Relaxed structures: Pnma K2SO4(100) on P-3m1 Ba5Nb4O15(0001)

1 cell of K2SO4(100) on 2 of Ba5Nb4O15(0001), with [010] along [11-20]; the film is strained by +2.0% and +1.1% in the plane and −0.7% along its normal. The learned potential PET-MAD placed the film on the substrate, for up to three pairs of terminations. DFT then relaxed up to 6 Å on each side of the interface, with the rest of the substrate held and the rest of the film rigid, and the same atoms of each slab alone.

The interface (20 Ba, 20 K, 16 Nb, 100 O and 10 S atoms), relaxed in r2SCAN+rVV10:
166
Lattice="5.789 0 0 0 10.0268 0 0 0 56" pbc="T T F"
Ba 0.001 3.347 7.488
Ba 2.896 8.36 7.488
O 1.411 0.825 7.744
O 4.366 0.81 7.747
O 2.9 3.378 7.748
O 1.471 5.823 7.747
O 4.306 5.839 7.744
O 0.005 8.391 7.748
Nb 0 0.001 8.562
Nb 2.894 5.015 8.562
Ba 2.894 1.672 9.804
Ba 5.788 6.685 9.804
O 5.787 1.716 10.057
O 1.411 4.155 10.058
O 4.381 4.158 10.055
O 2.893 6.729 10.057
O 1.487 9.171 10.055
O 4.305 9.168 10.058
Nb 0 3.344 11.102
Nb 2.895 8.357 11.102
Ba 0 0 12.334
O 2.894 0 12.334
O 1.447 2.507 12.334
O 4.342 2.507 12.334
O 0 5.013 12.334
Ba 2.894 5.013 12.334
O 1.447 7.52 12.334
O 4.342 7.52 12.334
Nb 2.894 1.671 13.572
Nb 0 6.685 13.572
O 1.469 0.848 14.595
O 4.32 0.848 14.595
O 2.894 3.317 14.595
O 1.426 5.861 14.595
O 4.363 5.861 14.595
O 0 8.331 14.595
Ba 0 3.342 14.79
Ba 2.894 8.356 14.79
Nb 0 0 16.067
Nb 2.894 5.013 16.067
O 0 1.647 16.894
O 1.468 4.19 16.894
O 4.321 4.19 16.894
O 2.894 6.66 16.894
O 1.426 9.204 16.894
O 4.363 9.204 16.894
Ba 2.894 1.671 17.372
Ba 0 6.685 17.372
Ba 0 3.342 19.048
Ba 2.894 8.356 19.048
O 1.426 0.823 19.526
O 4.363 0.823 19.526
O 2.894 3.367 19.526
O 1.468 5.837 19.526
O 4.321 5.837 19.526
O 0 8.38 19.526
Nb 0 0 20.353
Nb 2.894 5.013 20.353
Ba 2.894 1.671 21.63
Ba 0 6.685 21.63
O 0 1.696 21.825
O 1.426 4.165 21.825
O 4.363 4.165 21.825
O 2.894 6.709 21.825
O 1.469 9.179 21.825
O 4.32 9.179 21.825
Nb 0 3.342 22.848
Nb 2.894 8.356 22.848
Ba 0 0 24.086
O 2.894 0 24.086
O 1.447 2.507 24.086
O 4.342 2.507 24.086
O 0 5.013 24.086
Ba 2.894 5.013 24.086
O 1.447 7.52 24.086
O 4.342 7.52 24.086
Nb 2.897 1.663 25.325
Nb 5.786 6.697 25.309
O 2.88 3.318 26.323
O 4.373 5.852 26.341
O 1.495 0.833 26.371
O 4.339 0.88 26.356
O 1.426 5.898 26.361
O 5.742 8.321 26.365
Ba 0.015 3.305 26.561
Ba 2.881 8.38 26.622
Nb 2.916 5.012 27.781
Nb 5.765 10.023 27.869
O 4.292 4.118 28.591
O 1.496 4.205 28.606
O 0.128 1.608 28.73
O 2.985 6.614 28.702
O 1.32 9.094 28.7
O 4.265 9.393 28.724
Ba 0.017 6.455 28.963
Ba 2.88 1.862 29.112
K 2.868 8.27 30.684
O 5.726 8.017 31.133
K 5.755 0.6 31.421
O 5.779 5.678 31.727
O 2.849 0.565 31.861
O 4.058 2.649 31.95
O 1.651 2.655 31.968
S 5.752 7.058 32.274
S 2.855 1.943 32.456
K 2.843 5.139 32.775
O 1.185 7.301 33.072
O 4.53 7.255 33.084
O 2.867 1.875 33.925
K 5.745 3.162 34.03
K 2.865 9.104 34.243
O 5.746 0.305 34.365
K 5.755 7.072 35.501
O 1.647 4.662 35.568
O 4.069 4.66 35.567
O 2.858 6.757 35.627
S 5.752 0.316 35.842
S 2.858 5.352 36.093
O 5.757 1.72 36.355
O 1.168 9.637 36.358
O 4.547 9.644 36.368
K 2.861 2.023 36.559
O 2.86 5.313 37.573
K 5.753 4.123 37.721
K 2.857 8.142 37.894
O 5.761 6.955 38.044
K 5.753 0.216 39.052
O 1.65 2.615 39.249
O 2.864 0.514 39.265
O 4.062 2.625 39.25
S 5.756 6.934 39.518
S 2.859 1.92 39.76
O 5.762 5.529 40.016
O 1.167 7.642 40.031
O 4.544 7.628 40.024
K 2.858 5.228 40.23
O 2.858 1.943 41.233
K 5.755 3.126 41.383
K 2.862 9.135 41.561
O 5.745 0.298 41.708
K 5.755 7.033 42.718
O 1.652 4.63 42.918
O 4.064 4.623 42.919
O 2.863 6.732 42.924
S 5.752 0.317 43.182
S 2.86 5.331 43.431
O 5.753 1.717 43.679
O 1.177 9.653 43.701
O 4.542 9.653 43.71
K 2.862 2.062 43.877
O 2.859 5.307 44.906
K 5.755 4.087 45.002
O 5.761 6.809 45.337
K 2.85 8.169 45.275
K 5.742 0.058 46.442
O 1.637 2.44 46.443
O 4.082 2.455 46.444
S 5.752 6.868 46.821
S 2.862 2.038 47.2
O 1.17 7.577 47.292
O 4.533 7.567 47.276
O 2.873 0.578 47.371
O 5.753 5.468 47.369
K 2.857 5.437 47.506
O 2.857 2.769 48.504
K 5.759 3.121 48.488

The strained slab of Pnma K2SO4(100) alone (20 K, 40 O and 10 S atoms), relaxed in r2SCAN+rVV10:
70
Lattice="5.789 0 0 0 10.0268 0 0 0 32" pbc="T T F"
O 5.756 7.749 7.121
K 2.862 8.166 7.144
K 5.755 0.432 8.135
O 2.861 0.467 8.274
O 5.758 5.591 8.313
O 1.649 2.572 8.359
O 4.075 2.57 8.38
S 5.757 7.055 8.443
S 2.858 1.865 8.828
K 2.866 5.093 9.198
O 1.191 7.485 9.188
O 4.533 7.483 9.188
O 2.844 1.799 10.311
K 5.765 3.168 10.376
K 2.865 9.104 10.63
O 5.748 0.296 10.733
K 5.758 7.083 11.756
O 1.65 4.671 11.925
O 4.074 4.665 11.924
O 2.867 6.758 11.972
S 5.756 0.317 12.209
S 2.864 5.353 12.453
O 5.761 1.72 12.714
O 1.172 9.637 12.716
O 4.551 9.644 12.726
K 2.865 2.023 12.917
O 2.863 5.313 13.932
K 5.757 4.123 14.079
K 2.861 8.142 14.252
O 5.764 6.955 14.403
K 5.757 0.216 15.41
O 2.868 0.515 15.623
O 1.654 2.615 15.607
O 4.066 2.626 15.609
S 5.759 6.934 15.876
S 2.863 1.92 16.118
O 5.765 5.529 16.374
O 1.171 7.642 16.389
O 4.548 7.628 16.382
K 2.862 5.228 16.588
O 2.862 1.944 17.592
K 5.759 3.126 17.741
K 2.866 9.135 17.919
O 5.749 0.298 18.067
K 5.759 7.033 19.076
O 1.656 4.63 19.277
O 4.067 4.623 19.278
O 2.867 6.732 19.282
S 5.756 0.317 19.54
S 2.864 5.331 19.789
O 5.756 1.717 20.038
O 1.18 9.653 20.059
O 4.546 9.653 20.069
K 2.865 2.063 20.235
O 2.863 5.307 21.264
K 5.759 4.087 21.361
K 2.854 8.169 21.633
O 5.765 6.809 21.695
K 5.746 0.059 22.8
O 1.641 2.44 22.801
O 4.086 2.455 22.802
S 5.755 6.868 23.179
S 2.865 2.038 23.558
O 4.537 7.567 23.635
O 2.877 0.578 23.729
O 5.757 5.468 23.727
O 1.174 7.577 23.65
K 2.86 5.437 23.865
K 5.763 3.121 24.846
O 2.86 2.769 24.862

The interface (20 Ba, 20 K, 16 Nb, 100 O and 10 S atoms), relaxed in r2SCAN+rVV10:
166
Lattice="5.789 0 0 0 10.0268 0 0 0 56" pbc="T T F"
Ba 0.001 3.347 7.117
Ba 2.896 8.36 7.117
O 1.411 0.825 7.372
O 4.366 0.81 7.375
O 2.9 3.378 7.377
O 1.471 5.823 7.375
O 4.306 5.839 7.372
O 0.005 8.391 7.377
Nb 0 0.001 8.19
Nb 2.894 5.015 8.19
Ba 2.894 1.672 9.432
Ba 5.788 6.685 9.432
O 5.787 1.716 9.685
O 1.411 4.155 9.686
O 4.381 4.158 9.684
O 2.893 6.729 9.685
O 1.487 9.171 9.684
O 4.305 9.168 9.686
Nb 0 3.344 10.73
Nb 2.895 8.357 10.73
Ba 0 0 11.962
O 2.894 0 11.962
O 1.447 2.507 11.962
O 4.342 2.507 11.962
O 0 5.013 11.962
Ba 2.894 5.013 11.962
O 1.447 7.52 11.962
O 4.342 7.52 11.962
Nb 2.894 1.671 13.2
Nb 0 6.685 13.2
O 1.469 0.848 14.224
O 4.32 0.848 14.224
O 2.894 3.317 14.224
O 1.426 5.861 14.224
O 4.363 5.861 14.224
O 0 8.331 14.224
Ba 0 3.342 14.418
Ba 2.894 8.356 14.418
Nb 0 0 15.695
Nb 2.894 5.013 15.695
O 0 1.647 16.523
O 1.468 4.19 16.523
O 4.321 4.19 16.523
O 2.894 6.66 16.523
O 1.426 9.204 16.523
O 4.363 9.204 16.523
Ba 2.894 1.671 17
Ba 0 6.685 17
Ba 0 3.342 18.676
Ba 2.894 8.356 18.676
O 1.426 0.823 19.154
O 4.363 0.823 19.154
O 2.894 3.367 19.154
O 1.468 5.837 19.154
O 4.321 5.837 19.154
O 0 8.38 19.154
Nb 0 0 19.981
Nb 2.894 5.013 19.981
Ba 2.894 1.671 21.258
Ba 0 6.685 21.258
O 0 1.696 21.453
O 1.426 4.165 21.453
O 4.363 4.165 21.453
O 2.894 6.709 21.453
O 1.469 9.179 21.453
O 4.32 9.179 21.453
Nb 0 3.342 22.477
Nb 2.894 8.356 22.477
Ba 0 0 23.715
O 2.894 0 23.715
O 1.447 2.507 23.715
O 4.342 2.507 23.715
O 0 5.013 23.715
Ba 2.894 5.013 23.715
O 1.447 7.52 23.715
O 4.342 7.52 23.715
Nb 0.004 6.68 24.932
Nb 2.896 1.677 24.953
O 1.475 0.854 25.991
O 4.32 0.875 25.999
O 2.881 3.321 25.964
O 4.395 5.839 25.984
O 1.421 5.869 25.971
O 5.784 8.318 25.995
Ba 5.787 3.341 26.213
Ba 2.904 8.354 26.227
Nb 0.017 0.036 27.469
Nb 2.893 4.976 27.468
O 2.944 6.63 28.232
O 4.262 4.102 28.325
O 1.434 4.23 28.292
O 1.408 9.221 28.317
O 4.383 9.27 28.315
O 0.05 1.642 28.362
Ba 0.004 6.75 28.459
Ba 2.92 1.523 28.793
K 0.027 3.498 30.318
O 0.05 6.352 30.952
K 0.05 9.378 31.549
O 4.194 1.844 31.597
O 1.782 1.935 31.555
O 2.907 9.85 31.903
S 2.955 1.268 32.203
S 0.053 6.186 32.426
O 0.048 4.731 32.742
K 2.946 4.616 32.994
O 1.265 6.807 32.989
O 4.635 6.815 32.993
O 2.939 1.531 33.658
K 0.064 2.399 33.985
K 2.949 8.455 34.184
O 0.049 9.659 34.38
K 0.058 6.346 35.497
O 1.741 3.937 35.605
O 4.164 3.933 35.606
O 2.955 6.031 35.605
S 0.056 9.661 35.86
S 2.953 4.635 36.111
O 0.061 1.039 36.369
O 1.261 8.956 36.371
O 4.64 8.963 36.382
K 2.954 1.342 36.572
O 2.952 4.632 37.587
K 0.057 3.442 37.734
K 2.95 7.461 37.907
O 0.064 6.274 38.058
K 0.057 9.562 39.065
O 1.743 1.934 39.262
O 4.155 1.944 39.264
O 2.957 9.86 39.278
S 0.059 6.253 39.531
S 2.952 1.239 39.773
O 0.065 4.848 40.029
O 4.637 6.947 40.037
O 1.26 6.961 40.044
K 2.951 4.547 40.243
O 2.951 1.262 41.247
K 0.059 2.445 41.396
K 2.955 8.454 41.575
O 0.049 9.644 41.722
K 0.059 6.352 42.731
O 1.745 3.949 42.932
O 4.156 3.942 42.933
O 2.956 6.051 42.937
S 0.056 9.662 43.195
S 2.952 4.648 43.442
O 0.058 1.034 43.707
O 1.269 8.969 43.704
O 4.635 8.97 43.712
K 2.954 1.34 43.902
O 2.951 4.638 44.921
K 0.059 3.455 45.165
K 2.949 7.442 45.254
O 0.046 6.408 45.507
K 0.054 9.672 46.283
O 1.741 1.863 46.569
O 4.156 1.869 46.558
O 2.953 9.795 46.555
S 0.048 6.341 46.989
S 2.952 1.174 47.078
O 0.073 4.935 47.446
K 2.951 4.338 47.524
O 4.608 7.015 47.504
O 1.251 7.061 47.502
O 2.96 1.138 48.554
K 2.949 8.494 48.835

The strained slab of Pnma K2SO4(100) alone (20 K, 40 O and 10 S atoms), relaxed in r2SCAN+rVV10:
70
Lattice="5.789 0 0 0 10.0268 0 0 0 32" pbc="T T F"
K 0.096 3.413 6.841
O 0.05 6.094 7.106
O 4.422 1.691 8.127
O 2.077 2.325 8.084
K 0.021 9.265 8.118
O 2.71 10 8.194
S 3.058 1.343 8.629
S 0.023 6.146 8.578
O 5.776 4.746 9.115
O 1.23 6.824 9.111
O 4.61 6.868 9.064
K 2.93 4.683 9.379
O 3.05 1.429 10.111
K 0.124 2.404 10.384
K 2.932 8.469 10.459
O 0.082 9.633 10.728
K 0.069 6.333 11.752
O 1.768 3.938 11.945
O 4.195 3.941 11.947
O 2.978 6.031 11.943
S 0.084 9.646 12.208
S 2.982 4.631 12.455
O 0.089 1.025 12.71
O 1.289 8.942 12.713
O 4.668 8.949 12.723
K 2.982 1.328 12.914
O 2.981 4.618 13.928
K 0.085 3.428 14.076
K 2.979 7.447 14.248
O 0.093 6.26 14.399
K 0.085 9.548 15.406
O 1.772 1.92 15.604
O 4.183 1.931 15.605
O 2.986 9.846 15.62
S 0.088 6.239 15.873
S 2.98 1.225 16.115
O 0.094 4.834 16.37
O 1.288 6.947 16.385
O 4.665 6.933 16.378
K 2.979 4.533 16.584
O 2.979 1.248 17.588
K 0.087 2.431 17.738
K 2.983 8.44 17.916
O 0.078 9.63 18.063
K 0.087 6.338 19.073
O 1.774 3.935 19.273
O 4.185 3.928 19.274
O 2.985 6.037 19.279
S 0.084 9.648 19.537
S 2.981 4.634 19.784
O 0.086 1.02 20.048
O 1.298 8.955 20.045
O 4.663 8.956 20.053
K 2.982 1.326 20.243
O 2.979 4.624 21.262
K 0.088 3.441 21.507
K 2.977 7.428 21.595
O 0.075 6.394 21.848
K 0.083 9.658 22.624
O 1.77 1.849 22.91
O 4.184 1.855 22.899
O 2.982 9.781 22.896
S 0.076 6.327 23.331
S 2.981 1.16 23.419
O 0.102 4.921 23.787
O 1.279 7.047 23.843
O 4.637 7.001 23.846
K 2.979 4.324 23.865
O 2.989 1.124 24.895
K 2.978 8.48 25.176
